Relaxed structures: Pm-3m YZn(111) on I4/mmm Pa(110)

3 cells of YZn(111) on 7 of Pa(110), with [11-2] along [1-1-5]; the film is strained by −2.9% and −3.3% in the plane and +2.5% along its normal. The learned potential PET-MAD placed the film on the substrate, for up to three pairs of terminations. DFT then relaxed up to 6 Å on each side of the interface, with the rest of the substrate held and the rest of the film rigid, and the same atoms of each slab alone.

The slab of I4/mmm Pa(110) alone (35 Pa atoms), relaxed in r2SCAN+rVV10:
35
Lattice="-7.9508 2.7655 0 -6.3606 -5.531 0 0 0 25.6" pbc="T T F"
Pa -11.13 -2.767 7.079
Pa -7.949 -2.767 7.079
Pa -4.769 -2.767 7.079
Pa -9.54 -0.001 7.079
Pa -6.359 -0.001 7.079
Pa -3.179 -0.001 7.079
Pa -7.95 2.764 7.079
Pa -12.72 -2.771 9.842
Pa -9.54 -2.771 9.842
Pa -6.36 -2.771 9.842
Pa -11.13 -0.005 9.842
Pa -7.95 -0.005 9.842
Pa -4.769 -0.005 9.842
Pa -1.589 -0.005 9.842
Pa -11.131 -2.765 12.604
Pa -7.951 -2.766 12.604
Pa -4.771 -2.766 12.604
Pa -9.541 0 12.604
Pa -6.361 0 12.604
Pa -3.18 0 12.604
Pa 0 0 12.604
Pa -9.544 -2.775 15.346
Pa -7.951 -0.007 15.349
Pa -1.587 -0.005 15.347
Pa -12.722 -2.771 15.354
Pa -6.363 -2.767 15.354
Pa -11.128 -0.008 15.35
Pa -4.771 -0.006 15.352
Pa -6.361 -5.527 18.03
Pa -11.128 -2.761 18.043
Pa -7.957 -2.762 18.037
Pa -4.777 -2.768 18.038
Pa -9.545 0.003 18.034
Pa -6.364 0.002 18.037
Pa -3.182 0.002 18.027

The strained slab of Pm-3m YZn(111) alone (18 Y and 18 Zn atoms), relaxed in r2SCAN+rVV10:
36
Lattice="-7.9508 2.7655 0 -6.3606 -5.531 0 0 0 25.6" pbc="T T F"
Zn -4.455 -3.094 7.178
Zn -8.544 0.383 7.184
Zn -3.14 0.634 7.199
Y -10.093 -2.073 7.84
Y -6.615 -5.038 7.861
Y -5.785 -0.526 7.867
Zn -2.732 -1.609 8.31
Zn -7.513 -2.538 9.19
Zn -12.26 -3.453 9.277
Y -4.659 -3.272 9.991
Y -8.281 0.302 9.993
Y -3.189 0.868 10.009
Zn -6.804 -5.19 11.046
Zn -10.128 -1.807 11.024
Zn -5.559 -0.618 11.053
Y -12.252 -3.458 12.226
Y -7.511 -2.543 12.191
Y -2.724 -1.633 12.248
Zn -9.617 -4.386 13.174
Zn -4.846 -3.465 13.174
Zn -8.027 0.223 13.174
Y -6.964 -5.31 14.182
Y -10.144 -1.622 14.182
Y -5.374 -0.701 14.182
Zn -12.262 -3.464 15.302
Zn -7.491 -2.543 15.302
Zn -2.721 -1.621 15.302
Y -9.613 -4.391 16.331
Y -4.842 -3.469 16.331
Y -8.023 0.218 16.331
Zn -6.962 -5.314 17.37
Zn -10.142 -1.627 17.37
Zn -5.371 -0.705 17.37
Y -12.263 -3.468 18.37
Y -7.492 -2.546 18.37
Y -2.722 -1.625 18.37

The interface (35 Pa, 18 Y and 18 Zn atoms), relaxed in r2SCAN+rVV10:
71
Lattice="-7.9508 2.7655 0 -6.3606 -5.531 0 0 0 38.4" pbc="T T F"
Pa -11.13 -2.767 6.801
Pa -7.949 -2.767 6.801
Pa -4.769 -2.767 6.801
Pa -9.54 -0.001 6.801
Pa -6.359 -0.001 6.801
Pa -3.179 -0.001 6.801
Pa -7.95 2.764 6.801
Pa -12.72 -2.771 9.564
Pa -9.54 -2.771 9.564
Pa -6.36 -2.771 9.564
Pa -11.13 -0.005 9.564
Pa -7.95 -0.005 9.564
Pa -4.769 -0.005 9.564
Pa -1.589 -0.005 9.564
Pa -11.131 -2.765 12.326
Pa -7.951 -2.766 12.326
Pa -4.771 -2.766 12.326
Pa -9.541 0 12.326
Pa -6.361 0 12.326
Pa -3.18 0 12.326
Pa 0 0 12.326
Pa -6.37 -2.738 14.977
Pa -12.683 -2.784 15.061
Pa -9.562 -2.744 15.097
Pa -3.148 -2.729 15.076
Pa -1.627 -0.015 15.066
Pa -7.953 -0.007 15.153
Pa -4.754 0.053 15.169
Pa -4.843 -2.844 17.55
Pa -7.93 2.743 17.59
Pa -7.864 -2.862 17.68
Pa -11.182 -2.763 18.034
Pa -6.38 -0.085 18.084
Pa -9.563 -0.03 18.115
Pa -3.142 -0.043 18.15
Y -8.938 -2.711 20.52
Y -4.492 -2.201 20.452
Y -7.843 2.057 20.466
Zn -4.936 0.899 20.669
Zn -9.729 -0.007 21.484
Zn -6.562 -3.705 21.867
Y -11.729 -2.092 22.441
Y -6.939 -0.72 22.414
Y -2.567 -0.041 22.46
Zn -4.464 -2.016 23.539
Zn -7.729 1.918 23.549
Zn -9.053 -2.736 23.561
Y -9.73 -0.033 24.561
Y -4.953 0.886 24.633
Y -6.55 -3.71 24.677
Zn -11.842 -1.839 25.567
Zn -7.111 -0.946 25.571
Zn -2.29 -0.038 25.577
Y -9.2 -2.79 26.65
Y -4.429 -1.868 26.65
Y -7.61 1.819 26.65
Zn -6.547 -3.713 27.706
Zn -9.727 -0.025 27.706
Zn -4.957 0.897 27.706
Y -11.848 -1.871 28.728
Y -7.078 -0.949 28.728
Y -2.307 -0.027 28.728
Zn -9.197 -2.793 29.895
Zn -4.426 -1.871 29.895
Zn -7.607 1.817 29.895
Y -6.545 -3.716 30.914
Y -9.726 -0.029 30.914
Y -4.955 0.893 30.914
Zn -11.844 -1.877 31.508
Zn -7.073 -0.956 31.508
Zn -2.303 -0.034 31.508

The strained slab of Pm-3m YZn(111) alone (18 Y and 18 Zn atoms), relaxed in r2SCAN+rVV10:
36
Lattice="-7.9508 2.7655 0 -6.3606 -5.531 0 0 0 25.6" pbc="T T F"
Y -9.217 -3.23 7.307
Y -4.447 -2.31 7.308
Y -7.629 1.379 7.308
Zn -6.573 -4.127 8.331
Zn -9.753 -0.441 8.329
Zn -4.981 0.482 8.326
Y -11.863 -2.336 9.385
Y -7.09 -1.41 9.385
Y -2.322 -0.491 9.385
Zn -9.208 -3.266 10.37
Zn -4.439 -2.345 10.373
Zn -7.619 1.344 10.376
Y -6.558 -4.193 11.484
Y -9.737 -0.507 11.483
Y -4.965 0.416 11.483
Zn -11.861 -2.329 12.473
Zn -7.09 -1.407 12.473
Zn -2.319 -0.486 12.473
Y -9.207 -3.262 13.499
Y -4.437 -2.34 13.499
Y -7.617 1.347 13.499
Zn -6.554 -4.185 14.555
Zn -9.735 -0.498 14.555
Zn -4.964 0.424 14.555
Y -11.855 -2.343 15.577
Y -7.085 -1.421 15.577
Y -2.314 -0.499 15.577
Zn -9.204 -3.265 16.744
Zn -4.434 -2.343 16.744
Zn -7.614 1.344 16.744
Y -6.552 -4.188 17.763
Y -9.733 -0.501 17.763
Y -4.962 0.421 17.763
Zn -11.851 -2.35 18.357
Zn -7.08 -1.428 18.357
Zn -2.31 -0.506 18.357
